Relaxed point defects in SnMg2 (Fm-3m)

Each is one defect in a periodic cell, named by the atoms that it adds and removes. Nearby atoms may have rearranged, and its site needn't be the most stable one. Unless it was free, the lattice is the bulk crystal's, which may come from another functional.

One interstitial H atom (HMg8Sn4), relaxed in r2SCAN with the lattice free:
13
Lattice="0.0001 0.172 -6.9188 6.6846 -0.0001 0.0001 6.6846 -6.7469 -6.7466" pbc="T T T"
Mg 8.303 -4.957 -11.917
Mg 11.697 -4.957 -11.917
Sn 10 -6.611 -10.264
Sn 6.658 -3.214 -10.231
Mg 8.311 -4.995 -8.465
Mg 11.689 -4.995 -8.465
H 3.316 -1.957 -8.171
Sn 6.658 0.103 -6.914
Sn 10 -3.468 -6.66
Mg 5.004 -1.663 -5.133
Mg 8.311 -1.663 -5.133
Mg 1.639 -1.593 -1.788
Mg 4.992 -1.593 -1.788
